Relaxed structures from a DFT study of a proton bound to O at the head-to-tail 90° domain wall on (101) in tetragonal PbTiO3

They can include metastable forms and reference structures, such as a clean host or a free molecule. Learned potentials proposed many of the starting structures, and made any amorphous part.

The defect with the wall at one place (HO156Pb52Ti52, charge +1), relaxed in r2SCAN+rVV10:
261
Lattice="5.7218 7.7498 0 -5.7218 7.7498 0 2.6089 -0.0001 37.0891" pbc="T T T"
O 1.324 1.936 0.413
O 1.324 5.811 0.412
O 1.324 9.686 0.412
O 1.324 13.561 0.413
O -1.528 5.811 0.469
O 4.194 5.811 0.47
O -1.527 9.686 0.469
O 4.194 9.686 0.47
O -0.076 3.873 1.836
O -0.075 7.749 1.836
O 5.646 7.749 1.836
O -0.076 11.624 1.836
Ti -0.265 1.936 2.089
Ti -0.264 5.811 2.088
Ti -0.264 9.686 2.088
Ti -0.265 13.561 2.089
Pb 2.499 3.873 2.214
Pb -3.223 7.749 2.214
Pb 2.499 7.749 2.215
Pb 2.499 11.624 2.214
O 1.275 1.936 3.27
O -1.585 5.811 3.284
O 1.275 5.811 3.269
O 4.137 5.811 3.285
O -1.585 9.686 3.284
O 1.275 9.686 3.269
O 4.137 9.686 3.285
O 1.275 13.561 3.27
O 2.597 3.873 4.686
O -3.125 7.748 4.686
O 2.596 7.749 4.686
O 2.597 11.624 4.686
Ti -3.378 5.811 4.946
Ti 2.344 5.811 4.946
Ti -3.378 9.686 4.946
Ti 2.344 9.686 4.946
Pb -0.634 3.873 5.048
Pb -0.634 7.748 5.046
Pb 5.087 7.748 5.05
Pb -0.635 11.624 5.048
O 1.04 1.936 6.133
O -1.814 5.811 6.122
O 1.039 5.811 6.131
O 3.908 5.811 6.124
O -1.814 9.686 6.122
O 1.039 9.686 6.131
O 3.908 9.686 6.124
O 1.04 13.561 6.133
O -0.501 3.873 7.548
O -0.501 7.748 7.546
O 5.22 7.748 7.55
O -0.501 11.624 7.548
Ti -0.764 1.937 7.795
Ti -0.764 5.812 7.791
Ti -0.764 9.685 7.791
Ti -0.764 13.56 7.795
Pb 1.976 3.869 7.907
Pb -3.746 7.748 7.912
Pb 1.978 7.748 7.903
Pb 1.976 11.628 7.907
O 0.807 1.936 8.98
O -2.062 5.811 8.987
O 0.81 5.81 8.974
O 3.658 5.812 8.988
O -2.062 9.686 8.987
O 0.81 9.687 8.974
O 3.658 9.686 8.988
O 0.807 13.561 8.98
O 2.117 3.872 10.402
O -3.609 7.748 10.407
O 2.122 7.748 10.399
O 2.117 11.625 10.402
Ti 1.852 5.81 10.642
Ti 1.852 9.687 10.642
Ti 1.848 1.937 10.656
Pb -1.13 3.889 10.74
Pb -1.133 7.748 10.748
Pb 4.591 7.748 10.739
Pb -1.13 11.608 10.74
Ti 1.848 13.56 10.656
O -2.294 5.81 11.828
O 0.554 5.812 11.835
O 3.432 5.811 11.823
O -2.294 9.687 11.828
O 0.554 9.684 11.835
O 3.432 9.686 11.824
O 0.548 1.937 11.85
O 0.548 13.56 11.85
O -0.98 7.748 13.25
O -0.974 3.876 13.252
O 4.751 7.748 13.27
O -0.974 11.621 13.252
Ti -1.231 5.813 13.496
Ti 4.499 5.798 13.463
Ti -1.231 9.683 13.496
Ti 4.499 9.699 13.463
Pb 1.501 3.88 13.622
Pb -4.208 7.748 13.614
Pb 1.484 7.748 13.592
Pb 1.501 11.616 13.622
O 0.334 1.933 14.682
O -2.528 5.81 14.695
O 0.341 5.815 14.674
O 3.215 5.823 14.692
O -2.528 9.687 14.695
O 0.341 9.682 14.674
O 3.215 9.674 14.693
O 0.334 13.564 14.682
O 1.632 3.876 16.107
O -4.1 7.748 16.109
O 1.667 7.748 16.087
O 1.632 11.62 16.107
Pb 4.179 7.748 16.194
Ti 1.359 1.941 16.375
Pb -1.618 3.887 16.422
Ti 1.39 5.824 16.376
Pb -1.625 7.748 16.432
Ti 1.39 9.673 16.376
Pb -1.618 11.609 16.422
Ti 1.359 13.556 16.375
O 0.037 1.926 17.545
O -2.789 5.811 17.539
O 0.061 5.829 17.543
O 2.942 5.811 17.54
O -2.789 9.685 17.539
O 0.061 9.668 17.543
O 2.942 9.686 17.54
O 0.037 13.57 17.545
H 3.228 7.749 18.471
O -1.5 7.748 18.946
O 4.077 7.748 18.94
O -1.473 3.904 18.951
O -1.473 11.593 18.951
Ti 4.071 5.687 19.227
Ti -1.688 5.827 19.217
Ti -1.688 9.67 19.217
Ti 4.071 9.81 19.227
Pb 1.121 3.922 19.32
Pb 6.885 7.748 19.326
Pb 1.12 11.574 19.32
Pb 0.949 7.748 19.355
O 5.542 5.885 20.335
O 5.543 9.612 20.335
O 2.673 1.93 20.4
O 2.689 5.733 20.406
O -0.165 5.831 20.354
O -0.165 9.665 20.354
O 2.689 9.764 20.407
O 2.673 13.567 20.399
O 1.212 3.861 21.769
O 1.28 7.748 21.783
O 6.989 7.748 21.781
O 1.212 11.636 21.769
Ti 1.424 1.935 22.062
Ti 1.438 5.809 22.055
Ti 1.439 9.688 22.055
Ti 1.424 13.562 22.062
Pb 4.391 3.859 22.214
Pb -1.347 7.748 22.227
Pb 4.389 7.748 22.17
Pb 4.391 11.638 22.214
O 2.759 1.944 23.231
O -0.097 5.816 23.227
O 2.758 5.791 23.235
O 5.615 5.823 23.22
O -0.098 9.68 23.227
O 2.758 9.706 23.235
O 5.615 9.674 23.22
O 2.759 13.553 23.231
O 4.317 3.872 24.643
O -1.415 7.748 24.646
O 4.296 7.748 24.639
O 4.317 11.624 24.643
Ti -1.168 5.809 24.935
Ti 4.547 5.816 24.925
Ti -1.168 9.688 24.935
Ti 4.547 9.68 24.925
Pb 1.802 7.748 25.048
Pb 1.802 3.873 25.053
Pb -3.924 7.748 25.058
Pb 1.802 11.623 25.053
O 3 1.938 26.093
O 0.148 5.811 26.1
O 2.996 5.807 26.089
O 5.865 5.819 26.09
O 0.148 9.685 26.1
O 2.996 9.689 26.089
O 5.865 9.678 26.09
O 3 13.559 26.093
O 1.693 3.872 27.515
O 1.697 7.748 27.513
O 7.419 7.748 27.514
O 1.693 11.625 27.515
Ti 1.945 1.936 27.793
Ti 1.942 5.811 27.79
Ti 1.943 9.686 27.79
Ti 1.945 13.56 27.793
Pb -0.803 3.871 27.919
Pb -0.803 7.748 27.921
Pb 4.918 7.748 27.918
Pb -0.803 11.626 27.919
O 3.256 1.937 28.965
O 0.383 5.811 28.955
O 3.255 5.81 28.962
O 6.104 5.813 28.954
O 0.383 9.685 28.955
O 3.255 9.686 28.962
O 6.104 9.684 28.954
O 3.256 13.56 28.965
O 4.805 3.874 30.38
O -0.918 7.748 30.381
O 4.803 7.748 30.381
O 4.805 11.623 30.38
Ti -0.668 5.811 30.654
Ti 5.053 5.811 30.654
Ti -0.668 9.686 30.654
Ti 5.053 9.685 30.654
Pb 2.309 3.874 30.774
Pb -3.412 7.748 30.775
Pb 2.309 7.748 30.773
Pb 2.309 11.623 30.774
O 3.491 1.937 31.82
O 0.646 5.811 31.826
O 3.49 5.811 31.819
O 6.367 5.811 31.826
O 0.645 9.686 31.826
O 3.49 9.686 31.819
O 6.367 9.686 31.826
O 3.491 13.56 31.82
O 2.186 3.874 33.244
O 2.186 7.748 33.243
O 7.909 7.748 33.243
O 2.186 11.623 33.244
Ti 2.426 1.936 33.512
Ti 2.426 5.811 33.512
Ti 2.426 9.686 33.512
Ti 2.426 13.561 33.512
Pb -0.311 3.873 33.623
Pb -0.311 7.748 33.623
Pb 5.411 7.748 33.624
Pb -0.311 11.623 33.623
O 3.743 1.936 34.693
O 0.866 5.811 34.675
O 3.743 5.811 34.692
O 6.588 5.811 34.676
O 0.866 9.686 34.675
O 3.743 9.686 34.692
O 6.588 9.686 34.676
O 3.743 13.561 34.693
O 5.265 3.874 36.086
O -0.457 7.748 36.086
O 5.265 7.748 36.086
O 5.265 11.623 36.086
Pb 2.7 3.873 36.447
Ti -0.279 5.811 36.365
Ti 5.443 5.811 36.365
Pb -3.022 7.748 36.447
Pb 2.7 7.748 36.447
Ti -0.279 9.686 36.365
Ti 5.443 9.686 36.365
Pb 2.7 11.623 36.447

The defect with the wall at one place (HO156Pb52Ti52, charge +1), relaxed in r2SCAN+rVV10:
261
Lattice="5.7218 7.7498 0 -5.7218 7.7498 0 2.3966 -0.0001 37.0891" pbc="T T T"
O 1.116 1.936 0.412
O 1.115 5.811 0.412
O 1.115 9.686 0.412
O 1.116 13.561 0.412
O -1.735 5.811 0.469
O 3.987 5.811 0.469
O -1.735 9.686 0.469
O 3.987 9.686 0.469
O -0.282 3.874 1.836
O -0.282 7.749 1.836
O 5.44 7.749 1.836
O -0.282 11.624 1.836
Ti -0.47 1.936 2.091
Ti -0.47 5.811 2.091
Ti -0.47 9.686 2.091
Ti -0.471 13.561 2.091
Pb 2.293 3.874 2.217
Pb -3.429 7.749 2.217
Pb 2.293 7.748 2.217
Pb 2.292 11.624 2.217
O 1.069 1.936 3.271
O -1.791 5.811 3.285
O 1.07 5.811 3.27
O 3.93 5.811 3.285
O -1.791 9.686 3.285
O 1.07 9.686 3.27
O 3.93 9.686 3.285
O 1.069 13.561 3.271
O 2.393 3.874 4.686
O -3.328 7.749 4.686
O 2.393 7.749 4.686
O 2.394 11.624 4.686
Ti -3.579 5.811 4.947
Ti 2.143 5.811 4.947
Ti -3.579 9.686 4.947
Ti 2.143 9.686 4.947
Pb -0.834 7.749 5.05
Pb -0.835 3.873 5.051
Pb 4.887 7.749 5.053
Pb -0.835 11.624 5.051
O 0.838 1.936 6.133
O -2.015 5.811 6.123
O 0.838 5.811 6.132
O 3.707 5.811 6.124
O -2.015 9.686 6.123
O 0.838 9.686 6.132
O 3.707 9.686 6.124
O 0.838 13.561 6.133
O -0.699 3.873 7.548
O -0.699 7.749 7.546
O 5.022 7.748 7.549
O -0.699 11.624 7.548
Ti -0.959 5.812 7.793
Ti 4.762 5.811 7.796
Ti -0.959 9.685 7.793
Ti 4.763 9.686 7.796
Pb 1.782 3.87 7.909
Pb -3.94 7.748 7.915
Pb 1.783 7.748 7.906
Pb 1.782 11.627 7.909
O 0.612 1.936 8.979
O -2.257 5.811 8.988
O 0.614 5.811 8.974
O 3.463 5.812 8.989
O -2.257 9.686 8.988
O 0.614 9.686 8.974
O 3.463 9.685 8.988
O 0.612 13.562 8.979
O 1.923 3.872 10.4
O -3.803 7.748 10.406
O 1.927 7.748 10.398
O 1.923 11.625 10.4
Ti 1.66 5.81 10.643
Ti 1.66 9.687 10.643
Ti 1.656 1.937 10.656
Pb -1.321 3.888 10.744
Pb 4.399 7.749 10.742
Pb -1.321 11.608 10.744
Ti 1.656 13.56 10.656
Pb -1.324 7.748 10.752
O 0.354 1.937 11.848
O -2.488 5.809 11.829
O 0.36 5.812 11.835
O 3.238 5.811 11.825
O -2.488 9.688 11.829
O 0.36 9.685 11.835
O 3.238 9.686 11.825
O 0.354 13.56 11.848
O -1.173 7.748 13.249
O -1.166 3.876 13.253
O 4.558 7.748 13.269
O -1.166 11.621 13.253
Ti -1.424 5.813 13.499
Ti 4.307 5.798 13.466
Ti -1.424 9.684 13.499
Ti 4.306 9.699 13.466
Pb 1.311 3.88 13.624
Pb -4.398 7.748 13.615
Pb 1.293 7.748 13.595
Pb 1.311 11.616 13.624
O 0.144 1.932 14.678
O -2.72 5.809 14.698
O 0.15 5.817 14.674
O 3.025 5.824 14.696
O -2.72 9.687 14.697
O 0.15 9.68 14.674
O 3.024 9.673 14.695
O 0.144 13.565 14.678
O 1.441 3.877 16.105
O -4.289 7.748 16.107
O 1.479 7.748 16.091
O 1.441 11.62 16.106
Pb 3.985 7.748 16.199
Ti 1.164 1.941 16.372
Pb 3.91 3.861 16.434
Ti 1.193 5.823 16.377
Pb -1.818 7.748 16.444
Ti 1.193 9.674 16.377
Pb 3.91 11.636 16.434
Ti 1.165 13.556 16.372
O -0.154 1.925 17.538
O -2.984 5.81 17.544
O -0.132 5.829 17.539
O 2.749 5.808 17.548
O -2.984 9.687 17.544
O -0.132 9.668 17.54
O 2.749 9.688 17.548
O -0.154 13.572 17.538
H 3.018 7.749 18.471
O 4.046 3.84 18.966
O -1.71 7.748 18.959
O 3.859 7.748 18.955
O 4.046 11.657 18.966
Ti 3.821 5.685 19.243
Ti -1.933 5.828 19.23
Ti -1.933 9.669 19.229
Ti 3.821 9.811 19.243
Pb 0.861 3.916 19.33
Pb 6.624 7.748 19.336
Pb 0.861 11.581 19.33
Pb 0.714 7.749 19.368
O 2.45 1.932 20.405
O 2.47 5.725 20.415
O -0.378 5.837 20.374
O 5.328 5.884 20.352
O 5.328 9.612 20.352
O -0.378 9.66 20.374
O 2.469 9.771 20.415
O 2.45 13.565 20.405
O 0.93 3.86 21.768
O 1.028 7.748 21.788
O 6.741 7.748 21.78
O 0.93 11.636 21.768
Ti 0.986 1.933 22.064
Ti 0.994 5.806 22.067
Ti 0.994 9.69 22.067
Ti 0.986 13.563 22.064
Pb 3.861 3.862 22.215
Pb -1.898 7.748 22.218
Pb 3.835 7.748 22.175
Pb 3.862 11.635 22.214
O 2.405 1.949 23.213
O -0.455 5.82 23.243
O 2.407 5.781 23.216
O 5.254 5.828 23.231
O -0.455 9.676 23.243
O 2.407 9.716 23.216
O 5.254 9.669 23.231
O 2.405 13.548 23.213
O 3.906 3.872 24.634
O -1.837 7.748 24.632
O 3.872 7.748 24.619
O 3.906 11.625 24.633
Ti -1.609 5.811 24.925
Ti 4.106 5.815 24.914
Ti -1.609 9.686 24.926
Ti 4.106 9.681 24.914
Pb 1.353 3.872 25.045
Pb 1.35 7.748 25.044
Pb 1.353 11.624 25.046
Pb 7.067 7.748 25.052
O 2.569 1.939 26.083
O -0.288 5.815 26.093
O 2.566 5.807 26.079
O 5.43 5.822 26.082
O -0.288 9.681 26.094
O 2.566 9.69 26.079
O 5.43 9.674 26.082
O 2.569 13.558 26.083
O 1.26 3.872 27.503
O 1.266 7.748 27.502
O 6.988 7.748 27.503
O 1.26 11.625 27.503
Ti 1.511 1.936 27.787
Ti 1.509 5.811 27.784
Ti 1.509 9.686 27.784
Ti 1.511 13.56 27.787
Pb 4.484 3.876 27.913
Pb -1.238 7.748 27.915
Pb 4.483 7.749 27.912
Pb 4.484 11.621 27.913
O -0.047 5.811 28.949
O 5.675 5.813 28.948
O -0.047 9.685 28.949
O 5.675 9.684 28.948
O 2.825 1.937 28.956
O 2.824 5.809 28.953
O 2.824 9.687 28.952
O 2.825 13.559 28.955
O 4.377 3.874 30.374
O -1.345 7.748 30.375
O 4.375 7.748 30.375
O 4.377 11.623 30.374
Ti -1.095 5.81 30.65
Ti 4.626 5.811 30.65
Ti -1.095 9.686 30.65
Ti 4.626 9.686 30.65
Pb 1.882 3.874 30.772
Pb 1.882 7.748 30.771
Pb 7.604 7.748 30.773
Pb 1.882 11.623 30.772
O 3.065 1.937 31.815
O 0.219 5.811 31.821
O 3.064 5.811 31.814
O 5.941 5.811 31.821
O 0.219 9.686 31.821
O 3.064 9.686 31.814
O 5.941 9.686 31.821
O 3.065 13.56 31.815
O 1.763 3.873 33.24
O 1.763 7.748 33.239
O 7.485 7.748 33.24
O 1.763 11.623 33.24
Ti 2.002 1.936 33.511
Ti 2.002 5.811 33.511
Ti 2.002 9.686 33.511
Ti 2.002 13.561 33.511
Pb 4.986 3.873 33.624
Pb -0.735 7.748 33.624
Pb 4.986 7.748 33.624
Pb 4.987 11.623 33.624
O 3.32 1.936 34.69
O 0.444 5.811 34.674
O 3.321 5.811 34.689
O 6.166 5.811 34.673
O 0.444 9.686 34.673
O 3.32 9.686 34.689
O 6.166 9.686 34.674
O 3.321 13.561 34.69
O 4.845 3.873 36.085
O -0.877 7.748 36.085
O 4.845 7.748 36.085
O 4.845 11.623 36.085
Pb 2.276 3.874 36.45
Ti -0.7 5.811 36.366
Ti 5.021 5.811 36.366
Pb 2.276 7.749 36.45
Pb 7.998 7.748 36.45
Ti -0.7 9.686 36.366
Ti 5.022 9.686 36.366
Pb 2.276 11.623 36.45

The defect with the wall at one place (HO156Pb52Ti52, charge +1), relaxed in r2SCAN+rVV10:
261
Lattice="5.7218 7.7498 0 -5.7218 7.7498 0 2.1353 -0.0001 37.0891" pbc="T T T"
O 1.109 1.936 0.41
O 1.108 5.811 0.409
O 1.109 9.686 0.409
O 1.109 13.561 0.41
O -1.742 5.811 0.467
O 3.98 5.811 0.467
O -1.742 9.686 0.467
O 3.98 9.686 0.467
O -0.289 3.874 1.833
O -0.289 7.749 1.833
O 5.433 7.749 1.833
O -0.289 11.624 1.833
Ti -0.478 1.936 2.087
Ti -0.477 5.811 2.087
Ti -0.477 9.686 2.087
Ti -0.477 13.561 2.087
Pb 2.285 3.874 2.213
Pb -3.437 7.749 2.212
Pb 2.285 7.749 2.213
Pb 2.285 11.624 2.213
O 1.063 1.936 3.268
O -1.797 5.811 3.282
O 1.063 5.811 3.267
O 3.924 5.811 3.283
O -1.797 9.686 3.282
O 1.063 9.686 3.267
O 3.924 9.686 3.283
O 1.063 13.561 3.268
O 2.387 3.874 4.683
O -3.334 7.749 4.683
O 2.387 7.749 4.683
O 2.387 11.624 4.683
Ti -3.586 5.812 4.944
Ti 2.136 5.811 4.944
Ti -3.586 9.686 4.944
Ti 2.136 9.687 4.943
Pb -0.842 3.873 5.046
Pb -0.842 7.749 5.045
Pb 4.88 7.749 5.048
Pb -0.842 11.624 5.046
O 0.833 1.936 6.131
O -2.021 5.811 6.12
O 0.832 5.811 6.129
O 3.7 5.812 6.121
O -2.021 9.687 6.12
O 0.832 9.687 6.129
O 3.7 9.686 6.121
O 0.832 13.561 6.131
O -0.705 3.874 7.545
O -0.705 7.749 7.543
O 5.016 7.749 7.546
O -0.705 11.624 7.545
Ti -0.967 1.937 7.792
Ti -0.966 5.812 7.789
Ti -0.966 9.685 7.789
Ti -0.967 13.561 7.792
Pb 1.774 3.87 7.905
Pb -3.948 7.749 7.91
Pb 1.775 7.749 7.902
Pb 1.774 11.628 7.905
O 0.605 1.936 8.977
O -2.264 5.811 8.984
O 0.607 5.811 8.971
O 3.456 5.812 8.985
O -2.264 9.686 8.984
O 0.607 9.686 8.971
O 3.456 9.686 8.985
O 0.605 13.562 8.977
O 1.916 3.872 10.398
O -3.81 7.749 10.403
O 1.921 7.749 10.396
O 1.916 11.625 10.398
Ti 1.653 5.81 10.64
Ti 1.653 9.687 10.64
Ti 1.648 1.937 10.653
Pb -1.329 3.889 10.738
Pb -1.332 7.749 10.747
Pb 4.392 7.748 10.737
Pb -1.329 11.609 10.738
Ti 1.648 13.56 10.653
O 0.348 1.937 11.846
O -2.494 5.81 11.825
O 0.354 5.813 11.833
O 3.232 5.811 11.82
O -2.494 9.687 11.825
O 0.354 9.685 11.833
O 3.232 9.687 11.82
O 0.348 13.56 11.846
O -1.171 3.877 13.249
O -1.178 7.749 13.246
O -1.171 11.62 13.249
O 4.552 7.748 13.265
Ti -1.429 5.813 13.493
Ti 4.301 5.799 13.46
Ti -1.429 9.684 13.493
Ti 4.301 9.698 13.46
Pb 1.305 3.881 13.62
Pb -4.404 7.748 13.611
Pb 1.288 7.749 13.592
Pb 1.305 11.616 13.62
O 0.137 1.933 14.677
O -2.724 5.81 14.693
O 0.144 5.817 14.673
O 3.019 5.822 14.69
O -2.724 9.687 14.693
O 0.144 9.68 14.673
O 3.02 9.675 14.69
O 0.137 13.564 14.677
O 1.438 3.876 16.103
O -4.293 7.748 16.103
O 1.477 7.748 16.089
O 1.438 11.621 16.103
Pb 3.977 7.75 16.201
Ti 1.157 1.94 16.367
Pb -1.816 3.886 16.425
Ti 1.187 5.823 16.373
Pb -1.821 7.748 16.435
Ti 1.187 9.674 16.373
Pb -1.816 11.611 16.425
Ti 1.157 13.557 16.367
O -0.155 1.926 17.538
O -2.987 5.814 17.535
O -0.131 5.829 17.541
O 2.75 5.807 17.538
O -2.986 9.682 17.536
O -0.131 9.667 17.541
O 2.75 9.689 17.537
O -0.155 13.571 17.538
H 3.006 7.748 18.481
O 3.856 7.748 18.95
O -1.683 3.91 18.963
O -1.708 7.748 18.96
O -1.683 11.586 18.964
Ti 3.8 5.682 19.23
Ti -1.959 5.829 19.217
Ti -1.959 9.667 19.218
Ti 3.801 9.814 19.23
Pb 0.833 3.915 19.339
Pb 6.598 7.748 19.349
Pb 0.834 11.582 19.339
Pb 0.694 7.748 19.382
O 2.435 1.923 20.384
O 2.461 5.729 20.39
O -0.392 5.832 20.39
O 5.316 5.875 20.365
O 5.316 9.621 20.364
O -0.392 9.664 20.39
O 2.461 9.767 20.39
O 2.435 13.574 20.384
O 0.884 3.86 21.781
O 0.95 7.748 21.807
O 6.673 7.748 21.794
O 0.884 11.636 21.781
Ti 0.753 1.932 22.087
Ti 0.756 5.802 22.096
Ti 0.756 9.694 22.096
Ti 0.753 13.564 22.087
Pb 3.517 3.864 22.207
Pb -2.215 7.748 22.211
Pb 3.503 7.748 22.168
Pb 3.517 11.631 22.207
O 2.256 1.944 23.216
O 2.262 5.784 23.213
O 2.262 9.712 23.212
O 2.256 13.552 23.216
O -0.606 5.814 23.28
O 5.104 5.822 23.263
O -0.606 9.682 23.28
O 5.104 9.674 23.263
O 3.68 3.872 24.647
O -2.056 7.748 24.643
O 3.65 7.748 24.624
O 3.68 11.624 24.647
Ti -1.874 5.81 24.929
Ti 3.843 5.814 24.914
Ti -1.873 9.686 24.929
Ti 3.842 9.682 24.914
Pb 1.074 3.87 25.059
Pb 1.075 7.748 25.057
Pb 6.791 7.748 25.061
Pb 1.074 11.627 25.059
O 2.319 1.937 26.09
O -0.54 5.814 26.102
O 2.316 5.809 26.084
O 5.179 5.822 26.087
O -0.54 9.682 26.103
O 2.316 9.687 26.084
O 5.179 9.674 26.087
O 2.319 13.559 26.09
O 1.001 3.872 27.502
O 1.006 7.748 27.504
O 6.728 7.748 27.505
O 1.001 11.625 27.502
Ti 1.246 1.935 27.789
Ti 1.243 5.81 27.785
Ti 1.243 9.686 27.785
Ti 1.245 13.561 27.789
Pb 4.217 3.876 27.908
Pb -1.503 7.748 27.91
Pb 4.216 7.748 27.906
Pb 4.217 11.621 27.908
O 2.561 1.937 28.957
O -0.308 5.81 28.952
O 2.56 5.809 28.953
O 5.413 5.812 28.95
O -0.308 9.686 28.952
O 2.56 9.687 28.953
O 5.413 9.685 28.95
O 2.561 13.559 28.957
O 4.111 3.874 30.375
O -1.611 7.748 30.376
O 4.11 7.748 30.374
O 4.111 11.623 30.374
Ti -1.361 5.81 30.649
Ti 4.36 5.811 30.649
Ti -1.361 9.686 30.649
Ti 4.36 9.685 30.649
Pb 1.616 3.874 30.771
Pb 1.616 7.748 30.77
Pb 7.339 7.748 30.772
Pb 1.616 11.623 30.771
O 2.798 1.936 31.815
O -0.048 5.81 31.822
O 2.797 5.811 31.814
O 5.674 5.812 31.821
O -0.048 9.686 31.822
O 2.797 9.686 31.814
O 5.674 9.685 31.821
O 2.798 13.56 31.815
O 1.495 3.873 33.239
O 1.495 7.748 33.239
O 7.218 7.748 33.239
O 1.495 11.623 33.239
Ti 1.735 1.936 33.509
Ti 1.734 5.811 33.509
Ti 1.734 9.686 33.509
Ti 1.735 13.561 33.509
Pb 4.719 3.874 33.621
Pb -1.003 7.748 33.62
Pb 4.719 7.748 33.621
Pb 4.719 11.623 33.621
O 3.053 1.936 34.689
O 0.176 5.811 34.672
O 3.052 5.811 34.688
O 5.898 5.811 34.672
O 0.176 9.686 34.672
O 3.052 9.686 34.688
O 5.898 9.686 34.672
O 3.053 13.561 34.689
O 4.576 3.874 36.083
O -1.145 7.748 36.083
O 4.576 7.748 36.083
O 4.577 11.623 36.083
Pb 2.009 3.874 36.446
Ti -0.968 5.811 36.363
Ti 4.753 5.811 36.363
Pb 2.009 7.749 36.445
Pb 7.73 7.748 36.446
Ti -0.968 9.686 36.363
Ti 4.753 9.686 36.363
Pb 2.009 11.624 36.446
